Relaxed structures from a DFT study of an N vacancy near the interface of Si4O5N2 on Si(001)

They can include metastable forms and reference structures, such as a clean host or a free molecule. Learned potentials proposed many of the starting structures, and made any amorphous part.

A periodic cell (H6N21O54Si154, charge +1), relaxed in r2SCAN:
235
Lattice="11.5491 0 0 0 11.5491 0 -0.5436 -0.5228 28.8671" pbc="T T T"
O 10.908 7.275 0.134
O 3.307 11.334 0.317
O 0.402 11.362 0.299
Si 10.307 11.414 0.496
Si 9.297 3.835 0.552
O 5.162 6.032 0.594
Si 4.949 11.252 0.612
Si 2.195 3.567 0.661
Si 4.581 7.541 0.653
Si 5.19 3.289 0.818
Si 9.469 7.444 0.981
Si 2.278 7.601 1.006
Si 1.852 11.364 1.117
Si 9.566 1.791 1.807
O 5.547 8.079 1.852
Si 5.479 5.241 2.036
Si 1.8 5.543 2.023
Si 9.561 9.576 1.954
Si 5.488 1.462 2.128
Si 1.846 1.837 2.238
Si 9.389 5.518 2.215
Si 5.538 9.674 2.284
Si 1.827 9.435 2.377
Si 7.587 1.736 3.259
Si 11.358 1.874 3.411
Si 7.401 5.619 3.411
Si 11.41 5.58 3.427
Si 7.623 9.667 3.386
Si 3.658 5.582 3.507
Si 11.347 9.471 3.514
Si 3.707 1.741 3.632
Si 3.695 9.589 3.741
Si 7.505 3.669 4.732
Si 7.506 7.629 4.705
Si 11.37 -0.082 4.787
Si 7.588 -0.047 4.819
Si 11.366 7.521 4.82
Si 3.708 3.708 4.914
Si 11.387 3.723 4.858
Si 3.707 7.537 4.878
Si 3.648 -0.079 5.058
Si 9.415 7.564 6.142
Si 5.663 -0.092 6.231
Si 9.483 -0.077 6.196
Si 1.756 3.712 6.238
Si 5.653 3.704 6.215
Si 9.423 3.729 6.161
Si 1.748 7.567 6.199
Si 5.648 7.589 6.192
Si 1.676 -0.084 6.263
Si 9.428 5.659 7.542
Si 9.454 9.513 7.519
Si 1.736 1.816 7.622
Si 5.633 1.807 7.601
Si 9.464 1.827 7.573
Si 1.757 5.657 7.584
Si 5.657 5.657 7.556
Si 1.727 9.512 7.556
Si 5.625 9.518 7.568
Si 3.691 1.808 8.94
Si 7.546 1.804 8.948
Si 3.71 5.67 8.926
Si 11.363 5.669 8.928
Si 3.665 9.548 8.908
Si 7.549 9.535 8.923
Si 11.369 9.532 8.915
Si 11.374 1.824 8.963
Si 7.543 5.667 8.951
Si -0.162 -0.108 10.324
Si 3.688 -0.095 10.322
Si 7.54 -0.107 10.332
Si -0.167 3.74 10.305
Si 3.693 3.731 10.296
Si 7.53 3.726 10.286
Si -0.159 7.627 10.273
Si 3.677 7.629 10.272
Si 7.541 7.621 10.281
Si 9.445 3.687 11.628
Si 5.604 7.696 11.627
Si 9.475 7.657 11.622
Si 1.772 -0.084 11.705
Si 5.605 -0.075 11.707
Si 9.468 -0.085 11.698
Si 1.764 3.717 11.667
Si 5.619 3.733 11.658
Si 1.756 7.604 11.664
Si 9.486 5.669 12.836
Si 5.555 5.737 12.885
Si 1.751 5.647 13.007
Si 1.744 1.834 13.112
Si 5.621 1.844 13.096
Si 9.452 1.826 13.093
Si 1.843 9.528 13.053
Si 9.455 9.546 13.062
Si 5.625 9.573 13.108
Si 7.552 5.805 14.07
Si -0.259 5.489 14.29
Si 3.703 5.713 14.334
Si -0.122 9.533 14.34
Si -0.202 1.811 14.505
Si 7.547 1.843 14.5
Si 3.692 1.861 14.462
Si 3.729 9.514 14.527
Si 7.565 9.698 14.504
Si 7.469 3.996 15.47
Si -0.01 7.475 15.476
Si 7.524 7.606 15.585
Si -0.178 -0.178 15.807
Si 3.738 -0.061 15.827
Si 3.639 3.846 15.77
Si -0.29 3.725 15.945
Si 3.759 7.531 15.872
Si 7.623 0.009 16.093
Si 9.585 7.584 16.641
Si 5.637 4.476 16.846
Si 1.734 6.904 16.941
Si 1.751 0.179 17.04
Si 5.774 6.832 16.961
H 1.735 1.677 17.085
Si 9.113 3.989 17.11
Si 1.737 4.386 17.096
Si 5.569 -0.038 17.33
Si 9.681 -0.144 17.468
O 8.272 2.714 17.86
O 1.323 7.875 18.206
O 5.35 10.091 18.189
N 9.666 7.405 18.328
O 9.589 9.981 18.298
O 6.024 3.962 18.393
N 5.624 1.331 18.466
O 6.249 6.99 18.518
O 10.172 0.972 18.581
O 1.987 3.673 18.559
Si 6.855 2.589 18.674
Si 9.596 5.731 18.806
Si 1.833 -0.103 19.371
O 11.083 5.361 19.384
Si 9.409 8.773 19.39
O 3.411 8.611 19.537
Si 4.423 9.889 19.538
N 3.548 -0.159 19.623
Si 1.8 8.334 19.679
Si 4.511 1.27 19.828
Si 7.119 7.014 19.888
N 1.005 1.426 19.954
Si 1.888 2.984 20.035
N 7.824 8.609 19.99
Si 10.831 1.222 20.067
N 8.434 5.836 20.066
N 1.19 9.942 20.056
O 7.33 2.324 20.185
N 3.445 2.468 20.59
O 1.33 7.03 20.614
O 10.421 8.895 20.69
O 7.538 -0.324 20.77
Si 0.388 5.646 20.758
O 5.431 9.634 20.773
O 10.57 -0.121 20.923
O 10.099 2.405 20.9
O 1.262 4.239 20.949
H 6.122 6.806 20.934
Si 7.033 9.707 21.04
Si -0.1 10.101 21.18
Si 7.008 1.141 21.273
N 5.327 1.089 21.381
Si 8.981 5.59 21.689
N 10.71 5.836 21.977
H 2.852 0.476 22.104
Si 3.836 1.561 22.103
O 8.599 4.104 22.198
Si 9.22 2.618 22.277
O 7.972 1.587 22.49
O 8.07 6.663 22.493
O 7.338 9.237 22.568
O 0.544 10.287 22.662
O 5.631 7.423 23.344
Si 7.223 7.785 23.293
O 10.158 2.432 23.565
O 3.905 2.019 23.661
H 1.232 4.707 23.701
Si 10.936 6.141 23.676
O 10.781 7.73 24.02
Si 1.005 10.843 24.153
H 7.055 4.35 24.32
N 0.835 5.443 24.273
O 3.219 8.079 24.324
O 2.509 -0.111 24.381
O 9.621 5.516 24.415
O 0.043 0.518 24.567
Si 4.7 7.502 24.672
Si 3.565 1.005 24.934
Si 10.495 1.639 24.932
N 7.829 7.723 24.891
N 7.093 4.928 25.147
N 0.867 9.448 25.122
Si 8.37 6.057 25.298
Si 10.891 8.722 25.313
O 4.916 0.252 25.41
O 4.592 6.015 25.351
O 9.78 9.889 25.416
Si 2.19 8.471 25.54
O 9.22 0.9 25.601
N 5.374 8.608 25.805
Si 1.333 5.518 25.932
O 11.043 2.739 25.967
Si 7.057 8.816 26.011
N 7.272 10.54 26.01
Si 5.718 5.128 26.149
O 3.022 1.909 26.16
O 1.807 7.039 26.197
Si 8.902 10.993 26.236
O 2.459 4.43 26.35
Si 5.935 -0.09 26.645
O 10.87 7.869 26.678
O 2.952 9.346 26.655
N 5.084 3.658 26.779
N 8.858 6.123 26.922
Si 3.39 3.27 27.006
N -0.006 5.223 26.982
Si 4.455 9.091 27.163
O 6.489 1.292 27.293
Si -0.396 3.585 27.335
O 6.283 6.021 27.394
Si 10.448 6.477 27.399
O 7.462 8.362 27.524
O 9.229 10.988 27.829
Si 6.07 2.746 27.918
Si 7.619 6.776 27.926
N 5.097 10.533 27.869
O 0.709 2.823 28.221
O 4.4 7.886 28.222
O 9.864 3.563 28.276
O 7.414 3.447 28.485
H 1.205 7.321 28.521
N 3.183 3.001 28.728

A periodic cell (H6N21O54Si154, charge +1), relaxed in r2SCAN:
235
Lattice="11.5491 0 0 0 11.5491 0 -0.5436 -0.5228 28.8671" pbc="T T T"
O 10.913 7.278 0.137
O 3.315 11.331 0.326
O 0.411 11.359 0.303
Si 10.316 11.41 0.501
Si 9.303 3.835 0.553
O 5.167 6.031 0.596
Si 4.957 11.252 0.615
Si 2.192 3.569 0.665
Si 4.586 7.54 0.652
Si 5.189 3.288 0.824
Si 9.476 7.446 0.983
Si 2.286 7.597 1.009
Si 1.859 11.361 1.122
Si 9.582 1.79 1.811
O 5.563 8.079 1.844
Si 5.489 5.241 2.037
Si 1.808 5.542 2.03
Si 9.577 9.574 1.96
Si 5.498 1.46 2.133
Si 1.854 1.834 2.243
Si 9.401 5.519 2.214
Si 5.553 9.672 2.282
Si 1.84 9.431 2.38
Si 7.603 1.734 3.256
Si 11.374 1.868 3.422
Si 7.415 5.618 3.408
Si 11.421 5.579 3.43
Si 7.64 9.664 3.383
Si 3.67 5.579 3.509
Si 11.363 9.465 3.519
Si 3.716 1.735 3.638
Si 3.711 9.583 3.741
Si 7.527 3.667 4.725
Si 7.528 7.626 4.701
Si 7.616 -0.051 4.811
Si 11.387 7.518 4.827
Si 11.396 11.455 4.799
Si 3.728 3.704 4.917
Si 11.407 3.723 4.86
Si 3.729 7.533 4.88
Si 3.67 -0.091 5.065
Si 9.435 7.56 6.142
Si 5.699 -0.095 6.219
Si 9.505 -0.084 6.198
Si 1.776 3.71 6.239
Si 5.681 3.701 6.209
Si 9.443 3.726 6.158
Si 1.774 7.561 6.204
Si 5.675 7.587 6.188
Si 1.701 -0.102 6.285
Si 5.69 5.655 7.549
Si 9.453 5.655 7.538
Si 9.48 9.505 7.522
Si 1.766 1.813 7.62
Si 5.676 1.8 7.586
Si 9.494 1.824 7.567
Si 1.788 5.656 7.59
Si 1.764 9.485 7.588
Si 5.669 9.518 7.557
Si 3.737 1.802 8.911
Si 7.583 1.798 8.944
Si -0.163 5.664 8.926
Si 3.751 5.668 8.921
Si -0.168 9.518 8.932
Si 7.58 9.532 8.931
Si 3.735 9.55 8.914
Si -0.148 1.818 8.957
Si 7.573 5.662 8.951
Si -0.129 -0.11 10.32
Si 3.727 -0.082 10.31
Si 7.577 -0.107 10.336
Si -0.126 3.736 10.294
Si 3.748 3.714 10.265
Si 7.57 3.72 10.281
Si -0.14 7.603 10.294
Si 3.759 7.623 10.272
Si 7.581 7.607 10.292
Si 1.829 3.712 11.621
Si 5.661 3.707 11.648
Si 9.484 3.673 11.62
Si 1.822 7.655 11.607
Si 1.812 -0.067 11.688
Si 5.635 -0.07 11.699
Si 9.509 -0.098 11.697
Si 5.684 7.677 11.678
Si 9.476 7.654 11.677
Si 9.598 5.603 12.893
Si 1.908 5.688 12.862
Si 5.652 5.652 12.953
Si 1.852 9.552 13.033
Si 5.651 1.841 13.105
Si 9.504 1.818 13.081
Si 1.774 1.852 13.095
Si 5.654 9.588 13.105
Si 9.481 9.562 13.1
Si 7.659 5.991 14.056
Si 0.002 5.621 14.165
Si 3.746 5.724 14.33
Si -0.081 9.58 14.37
Si 7.599 1.803 14.472
Si -0.166 1.867 14.504
Si 3.711 1.858 14.457
Si 3.736 9.509 14.492
Si 7.559 9.747 14.505
Si 0.026 7.529 15.462
Si 7.587 7.703 15.592
Si 3.688 3.85 15.749
Si -0.209 -0.111 15.824
Si 3.689 -0.083 15.798
Si -0.072 3.898 15.784
Si 3.784 7.549 15.861
Si 7.572 0.003 16.117
Si 7.66 3.473 16.132
Si 9.609 7.187 16.609
Si 9.509 4.786 16.713
Si 5.658 4.497 16.839
Si 5.826 6.847 16.9
Si 1.755 6.928 16.935
Si 1.728 0.193 17.049
H 1.783 1.688 17.111
Si 1.834 4.434 17.108
Si 5.463 -0.075 17.333
O 7.689 2.401 17.446
Si 9.619 -0.096 17.479
O 1.334 7.84 18.231
O 5.245 10.065 18.206
N 9.7 7.446 18.335
O 5.859 3.969 18.431
O 9.576 10.079 18.364
N 5.372 1.294 18.461
O 6.299 6.956 18.46
O 10.055 1.082 18.56
Si 6.583 2.517 18.619
O 1.966 3.687 18.569
Si 9.658 5.797 18.847
Si 1.762 -0.127 19.379
O 11.12 5.376 19.424
Si 9.394 8.804 19.357
O 3.371 8.573 19.609
Si 4.361 9.859 19.586
N 3.451 -0.22 19.71
Si 1.758 8.317 19.714
Si 4.38 1.217 19.866
N 0.945 1.428 19.924
Si 7.134 7.01 19.853
Si 10.765 1.254 20.036
O 7.29 2.256 20.038
Si 1.839 2.981 20.042
N 7.799 8.614 19.954
N 1.115 9.921 20.049
N 8.451 5.839 20.064
N 3.373 2.447 20.624
O 7.494 -0.334 20.738
O 1.309 7.034 20.675
O 10.352 8.909 20.715
Si 0.389 5.643 20.806
O 5.405 9.619 20.791
O 10.52 -0.1 20.883
O 10.073 2.435 20.906
H 6.12 6.793 20.883
O 1.251 4.229 20.985
Si 7.013 9.694 21.021
Si 6.966 1.139 21.204
Si -0.169 10.114 21.174
N 5.287 1.099 21.373
Si 8.968 5.592 21.692
N 10.694 5.822 22.005
Si 3.812 1.572 22.136
H 2.848 0.472 22.163
O 8.557 4.115 22.205
Si 9.179 2.63 22.268
O 7.918 1.611 22.419
O 8.059 6.664 22.498
O 7.334 9.235 22.553
O 0.49 10.324 22.655
O 5.623 7.427 23.346
Si 7.216 7.791 23.289
O 10.09 2.425 23.575
O 3.895 2.038 23.691
H 1.213 4.697 23.717
Si 10.922 6.136 23.693
O 10.766 7.726 24.035
Si 0.977 10.859 24.145
H 7.043 4.366 24.323
N 0.829 5.444 24.282
O 3.212 8.086 24.322
O 2.48 -0.095 24.396
O 9.612 5.51 24.436
O 0.017 0.531 24.573
Si 4.693 7.507 24.671
Si 10.467 1.648 24.938
N 7.819 7.729 24.893
Si 3.546 1.01 24.951
N 0.856 9.456 25.11
N 7.084 4.934 25.158
Si 8.359 6.064 25.306
Si 10.881 8.728 25.316
O 4.896 0.251 25.421
O 4.584 6.023 25.359
O 9.771 9.895 25.422
Si 2.181 8.484 25.533
O 9.206 0.909 25.633
N 5.365 8.613 25.807
Si 1.331 5.527 25.937
O 11.036 2.752 25.962
Si 7.048 8.82 26.013
N 7.264 10.544 26.015
O 3.012 1.913 26.181
Si 5.711 5.137 26.157
O 1.8 7.052 26.196
Si 8.893 10.994 26.248
O 2.457 4.442 26.365
Si 5.926 -0.087 26.647
O 10.867 7.883 26.687
O 2.941 9.357 26.652
N 5.079 3.665 26.79
N 8.852 6.134 26.929
Si 3.386 3.277 27.016
N -0.009 5.233 26.987
Si 4.443 9.096 27.161
O 6.481 1.295 27.295
Si -0.399 3.594 27.331
O 6.279 6.026 27.405
Si 10.445 6.486 27.401
O 7.451 8.369 27.529
O 9.224 10.975 27.842
Si 6.067 2.748 27.922
Si 7.614 6.785 27.932
N 5.093 10.533 27.872
O 0.705 2.832 28.224
O 4.386 7.891 28.221
O 9.86 3.565 28.271
O 7.411 3.441 28.5
H 1.212 7.315 28.524
N 3.181 3.003 28.739

A periodic cell (H6N21O54Si154, charge +1), relaxed in r2SCAN:
235
Lattice="11.5491 0 0 0 11.5491 0 -0.5436 -0.5228 28.8671" pbc="T T T"
O 10.916 7.278 0.139
O 3.32 11.342 0.319
O 0.415 11.367 0.294
Si 9.302 3.84 0.541
Si 10.32 11.414 0.495
O 5.174 6.039 0.589
Si 4.59 7.547 0.649
Si 4.962 11.259 0.612
Si 2.196 3.581 0.668
Si 5.197 3.299 0.821
Si 9.478 7.451 0.981
Si 2.289 7.607 1.001
Si 1.864 11.37 1.112
Si 9.582 1.797 1.793
O 5.564 8.084 1.843
Si 5.497 5.251 2.029
Si 1.811 5.555 2.023
Si 9.58 9.581 1.95
Si 5.508 1.468 2.12
Si 1.858 1.843 2.232
Si 9.405 5.522 2.204
Si 5.557 9.679 2.275
Si 1.845 9.442 2.37
Si 7.61 1.743 3.24
Si 11.373 1.879 3.397
Si 7.421 5.626 3.399
Si 11.424 5.588 3.417
Si 7.645 9.672 3.372
Si 3.677 5.59 3.495
Si 11.366 9.475 3.505
Si 3.726 1.745 3.617
Si 3.716 9.595 3.731
Si 7.532 3.673 4.71
Si 7.534 7.635 4.687
Si 11.395 -0.075 4.769
Si 7.62 -0.039 4.793
Si 11.41 3.729 4.838
Si 11.389 7.527 4.807
Si 3.737 3.712 4.894
Si 3.735 7.543 4.864
Si 3.678 -0.072 5.043
Si 9.449 3.731 6.138
Si 9.441 7.568 6.125
Si 1.703 -0.079 6.24
Si 5.704 -0.082 6.197
Si 9.511 -0.071 6.175
Si 1.784 3.711 6.207
Si 5.685 3.705 6.189
Si 1.777 7.571 6.179
Si 5.68 7.594 6.171
Si 9.5 1.833 7.55
Si 1.791 5.654 7.549
Si 5.692 5.659 7.526
Si 9.46 5.659 7.516
Si 1.763 9.518 7.528
Si 5.669 9.532 7.53
Si 9.49 9.52 7.494
Si 1.77 1.823 7.592
Si 5.68 1.809 7.57
Si -0.138 1.829 8.935
Si 3.736 1.808 8.886
Si 7.589 1.812 8.926
Si -0.148 5.654 8.892
Si 3.746 5.657 8.886
Si 7.578 5.657 8.923
Si -0.143 9.537 8.884
Si 7.587 9.542 8.891
Si 3.716 9.572 8.861
Si 3.745 3.714 10.247
Si -0.098 7.619 10.215
Si 3.714 7.641 10.189
Si 7.587 7.623 10.238
Si -0.109 -0.101 10.29
Si 3.722 -0.076 10.28
Si 7.586 -0.102 10.303
Si -0.12 3.74 10.283
Si 7.578 3.728 10.278
Si 5.632 7.633 11.547
Si 1.834 3.711 11.615
Si 5.656 3.71 11.631
Si 9.497 3.689 11.618
Si 1.825 7.642 11.59
Si 9.533 7.602 11.552
Si 1.82 -0.064 11.679
Si 5.641 -0.057 11.655
Si 9.522 -0.079 11.655
Si 9.567 5.67 12.849
Si 1.882 5.678 12.871
Si 5.618 5.712 12.867
Si 1.86 9.545 13.016
Si 9.584 9.528 12.974
Si 5.566 9.554 12.987
Si 1.783 1.849 13.096
Si 5.66 1.836 13.096
Si 9.518 1.818 13.075
Si 7.601 5.729 14.06
Si 7.57 9.258 14.085
Si -0.043 5.594 14.158
Si 3.754 5.702 14.302
Si -0.058 9.546 14.373
Si 7.614 1.821 14.467
Si -0.155 1.854 14.513
Si 3.724 1.852 14.46
Si 3.735 9.485 14.497
Si 0.036 7.496 15.463
Si 7.614 3.954 15.561
Si 7.611 7.565 15.599
Si -0.181 -0.14 15.819
Si 3.717 -0.096 15.798
Si 3.715 3.843 15.761
Si -0.089 3.883 15.803
Si 3.789 7.513 15.849
Si 7.625 0.632 16.607
Si 9.647 7.11 16.627
Si 5.721 4.469 16.812
Si 9.479 4.702 16.793
Si 5.812 6.821 16.921
Si 1.765 6.906 16.937
Si 1.753 0.171 17.063
H 1.79 1.667 17.108
Si 1.839 4.406 17.118
Si 5.431 -0.064 17.406
Si 9.71 -0.118 17.532
O 7.642 2.058 17.503
O 1.351 7.828 18.23
O 5.218 10.067 18.25
O 6.018 3.944 18.372
N 9.685 7.406 18.352
O 9.618 10.045 18.38
N 5.287 1.312 18.523
O 6.28 6.966 18.479
O 10.153 1.061 18.598
Si 6.578 2.452 18.649
O 1.976 3.668 18.589
Si 9.627 5.753 18.874
Si 1.763 -0.138 19.408
O 11.099 5.349 19.444
Si 9.402 8.772 19.372
Si 4.348 9.848 19.64
Si 1.748 8.305 19.72
O 3.362 8.56 19.65
N 3.436 -0.237 19.788
Si 4.351 1.21 19.942
Si 7.122 7.012 19.87
N 0.969 1.418 19.975
N 7.8 8.614 19.964
N 1.097 9.907 20.048
Si 10.796 1.245 20.094
O 7.246 2.268 20.098
Si 1.844 2.981 20.073
N 8.426 5.832 20.094
N 3.371 2.464 20.682
O 1.289 7.025 20.678
O 10.35 8.889 20.739
O 7.474 -0.326 20.754
Si 0.371 5.634 20.816
O 5.408 9.602 20.827
O 10.524 -0.11 20.932
O 10.069 2.426 20.931
H 6.108 6.808 20.903
O 1.243 4.229 21.005
Si 7.019 9.692 21.037
Si -0.168 10.094 21.195
Si 6.945 1.137 21.255
N 5.266 1.087 21.445
Si 8.953 5.585 21.714
N 10.681 5.815 22.017
H 2.813 0.51 22.216
Si 3.794 1.594 22.196
O 8.546 4.107 22.227
Si 9.173 2.624 22.292
O 7.918 1.6 22.457
O 8.051 6.657 22.524
O 7.355 9.239 22.567
O 0.515 10.301 22.665
Si 7.218 7.796 23.302
O 5.623 7.442 23.35
O 10.098 2.431 23.588
O 3.878 2.064 23.746
H 1.225 4.712 23.712
Si 10.919 6.136 23.7
O 10.764 7.726 24.037
Si 0.984 10.852 24.156
H 7.043 4.368 24.324
N 0.83 5.448 24.284
O 3.21 8.093 24.329
O 2.483 -0.1 24.426
O 9.614 5.51 24.451
O 0.019 0.525 24.566
Si 4.692 7.516 24.674
Si 10.477 1.646 24.943
N 7.819 7.731 24.906
Si 3.54 1.01 24.986
N 0.855 9.453 25.124
N 7.082 4.936 25.159
Si 8.358 6.066 25.313
Si 10.88 8.726 25.319
O 4.901 0.256 25.43
O 4.583 6.03 25.358
O 9.772 9.896 25.418
Si 2.181 8.484 25.544
O 9.214 0.911 25.637
N 5.365 8.621 25.809
Si 1.333 5.528 25.938
O 11.055 2.746 25.965
Si 7.048 8.824 26.02
N 7.268 10.547 26.016
O 3.007 1.9 26.225
Si 5.708 5.142 26.154
O 1.805 7.05 26.204
Si 8.897 10.995 26.245
O 2.456 4.438 26.36
Si 5.934 -0.082 26.651
O 10.864 7.882 26.69
O 2.942 9.36 26.661
N 5.077 3.668 26.785
N 8.85 6.134 26.937
Si 3.386 3.282 27.025
N -0.008 5.234 26.986
Si 4.446 9.104 27.163
O 6.49 1.301 27.296
Si -0.391 3.594 27.33
O 6.276 6.033 27.401
Si 10.444 6.485 27.403
O 7.448 8.374 27.537
O 9.227 10.973 27.837
Si 6.069 2.756 27.917
Si 7.611 6.789 27.936
N 5.1 10.539 27.873
O 0.71 2.84 28.229
O 4.394 7.899 28.222
O 9.86 3.56 28.259
O 7.411 3.457 28.489
H 1.213 7.328 28.518
N 3.185 3.024 28.748

A periodic cell (H6N21O54Si154, net moment 1 μB), relaxed in r2SCAN:
235
Lattice="11.5491 0 0 0 11.5491 0 -0.5436 -0.5228 28.8671" pbc="T T T"
O 10.912 7.301 0.154
O 3.317 11.337 0.335
O 0.411 11.361 0.3
Si 9.307 3.845 0.548
Si 10.317 11.417 0.513
O 5.146 6.04 0.585
Si 4.96 11.272 0.627
Si 2.189 3.57 0.658
Si 4.574 7.554 0.651
Si 5.189 3.292 0.824
Si 9.476 7.462 1.005
Si 2.28 7.602 1.025
Si 1.858 11.364 1.126
Si 9.589 1.8 1.808
O 5.578 8.087 1.822
Si 5.485 5.249 2.024
Si 1.813 5.538 2.029
Si 9.584 9.586 1.974
Si 5.508 1.472 2.136
Si 1.856 1.839 2.237
Si 9.412 5.521 2.212
Si 5.565 9.677 2.276
Si 1.843 9.438 2.387
Si 7.614 1.736 3.252
Si 11.379 1.869 3.418
Si 7.419 5.612 3.394
Si 11.43 5.572 3.43
Si 7.646 9.663 3.384
Si 3.677 5.576 3.504
Si 11.37 9.466 3.526
Si 3.722 1.737 3.631
Si 3.724 9.582 3.735
Si 7.537 3.665 4.718
Si 7.54 7.617 4.689
Si 7.628 -0.05 4.804
Si 11.399 7.511 4.821
Si 11.407 11.459 4.793
Si 3.739 3.701 4.911
Si 11.418 3.716 4.859
Si 3.74 7.529 4.87
Si 3.684 -0.089 5.053
Si 9.446 7.547 6.13
Si 5.712 -0.1 6.205
Si 9.517 -0.09 6.189
Si 1.791 3.698 6.235
Si 5.693 3.691 6.201
Si 9.453 3.717 6.153
Si 1.786 7.551 6.193
Si 5.689 7.574 6.172
Si 1.717 -0.107 6.267
Si 5.706 5.645 7.536
Si 9.467 5.644 7.53
Si 5.689 9.507 7.53
Si 9.496 9.495 7.504
Si 1.784 1.798 7.613
Si 5.693 1.788 7.576
Si 9.508 1.813 7.56
Si 1.802 5.643 7.578
Si 1.778 9.483 7.56
Si -0.131 1.8 8.948
Si 3.758 1.779 8.904
Si 7.598 1.782 8.935
Si 7.588 5.648 8.94
Si -0.145 5.65 8.912
Si 3.767 5.653 8.905
Si -0.145 9.499 8.905
Si 3.751 9.53 8.874
Si 7.596 9.511 8.907
Si 3.772 3.697 10.247
Si 3.783 7.618 10.239
Si -0.11 -0.138 10.301
Si 3.762 -0.122 10.285
Si 7.596 -0.134 10.312
Si -0.113 3.72 10.28
Si 7.587 3.704 10.269
Si -0.127 7.594 10.27
Si 7.6 7.597 10.273
Si 1.851 3.696 11.595
Si 5.678 3.693 11.637
Si 9.502 3.666 11.609
Si 1.847 7.638 11.569
Si 5.694 7.638 11.648
Si 9.503 7.617 11.649
Si 1.847 -0.115 11.65
Si 5.666 -0.119 11.688
Si 9.523 -0.137 11.675
Si 1.93 5.679 12.828
Si 9.558 5.608 12.874
Si 5.694 5.652 12.923
Si 1.818 1.805 13.032
Si 9.508 1.785 13.039
Si 1.873 9.516 13.02
Si 5.682 1.804 13.069
Si 5.69 9.531 13.095
Si 9.5 9.519 13.075
Si 0 5.615 14.084
Si 7.649 5.711 14.187
Si 3.784 5.705 14.281
Si -0.124 1.796 14.405
Si 3.741 1.829 14.415
Si -0.068 9.537 14.351
Si 7.614 1.747 14.454
Si 3.765 9.47 14.472
Si 7.597 9.623 14.515
Si 0.018 7.487 15.45
Si 0.017 3.829 15.605
Si 7.649 7.562 15.604
Si 3.744 3.831 15.695
Si -0.201 -0.137 15.783
Si 3.707 -0.111 15.76
Si 3.831 7.509 15.845
Si 7.697 3.484 16.036
Si 7.581 -0.07 16.085
Si 9.658 4.654 16.643
Si 9.654 7.054 16.668
Si 5.702 4.479 16.811
Si 5.87 6.816 16.925
Si 1.783 6.907 16.88
Si 1.739 0.174 16.999
Si 1.861 4.403 16.996
H 1.796 1.667 17.055
Si 5.469 -0.097 17.306
Si 9.621 -0.141 17.443
O 7.716 2.407 17.391
O 1.373 7.8 18.2
O 5.228 10.057 18.195
O 9.931 4.522 18.286
O 9.638 10.015 18.309
N 5.378 1.286 18.421
O 5.868 3.942 18.402
N 9.821 7.359 18.393
O 10.01 1.031 18.548
O 1.941 3.65 18.461
O 6.319 6.897 18.501
Si 6.613 2.499 18.562
Si 9.957 5.848 19.234
Si 1.744 -0.118 19.329
Si 9.439 8.771 19.334
O 3.355 8.589 19.624
Si 4.349 9.873 19.577
N 3.434 -0.201 19.686
Si 1.741 8.324 19.681
Si 4.354 1.252 19.808
N 0.902 1.429 19.868
Si 1.768 2.996 19.948
Si 7.188 7.006 19.867
N 7.826 8.627 19.906
Si 10.725 1.243 20.012
O 7.298 2.239 19.997
N 1.094 9.932 20.004
N 8.521 5.899 20.189
N 3.311 2.477 20.57
O 7.473 -0.33 20.724
Si 0.217 5.728 20.732
O 1.242 7.075 20.661
O 10.36 8.903 20.72
O 1.071 4.272 20.779
O 5.409 9.62 20.77
O 10.508 -0.103 20.886
O 10.033 2.416 20.899
H 6.188 6.83 20.922
Si 7.022 9.686 20.982
Si 6.937 1.147 21.167
Si -0.165 10.119 21.157
N 5.252 1.149 21.322
Si 8.944 5.591 21.812
H 2.804 0.505 22.127
Si 3.77 1.604 22.083
N 10.673 5.824 22.095
Si 9.15 2.606 22.266
O 8.539 4.096 22.271
O 7.873 1.607 22.403
O 7.35 9.216 22.516
O 8.011 6.61 22.645
O 0.506 10.33 22.639
Si 7.192 7.816 23.321
O 5.594 7.481 23.369
O 3.877 2.053 23.648
O 10.069 2.382 23.564
H 1.491 5.14 23.66
Si 10.924 6.155 23.757
O 10.718 7.754 24.052
Si 0.977 10.865 24.133
N 0.837 5.488 24.348
O 2.479 -0.08 24.383
H 7.051 4.392 24.353
O 3.187 8.094 24.352
O 9.636 5.522 24.529
O 0.013 0.527 24.582
Si 4.675 7.538 24.699
Si 3.539 1.041 24.921
Si 10.467 1.65 24.939
N 7.794 7.768 24.93
N 0.844 9.467 25.11
N 7.083 4.964 25.186
Si 8.35 6.103 25.334
Si 10.866 8.751 25.328
O 4.889 0.29 25.416
O 4.581 6.047 25.376
O 9.759 9.917 25.443
Si 2.166 8.509 25.567
O 9.21 0.929 25.661
N 5.343 8.649 25.828
O 11.039 2.772 25.944
Si 1.34 5.569 25.993
Si 7.025 8.851 26.046
N 7.252 10.572 26.028
O 3.005 1.958 26.145
Si 5.708 5.164 26.178
O 1.829 7.087 26.276
Si 8.882 11.015 26.268
O 2.467 4.487 26.418
Si 5.913 -0.054 26.646
O 10.87 7.903 26.7
O 2.925 9.42 26.657
N 5.079 3.687 26.798
Si 3.388 3.294 27.02
N -0.023 5.256 26.998
N 8.835 6.18 26.961
Si 4.42 9.138 27.175
O 6.483 1.323 27.29
Si -0.403 3.607 27.319
O 6.266 6.059 27.427
Si 10.434 6.512 27.419
O 7.418 8.405 27.567
Si 6.066 2.769 27.928
N 5.083 10.57 27.877
O 9.21 10.981 27.86
Si 7.598 6.821 27.965
O 0.701 2.849 28.214
O 9.847 3.561 28.245
O 4.347 7.924 28.224
O 7.406 3.465 28.51
H 1.201 7.325 28.545
N 3.18 2.99 28.735
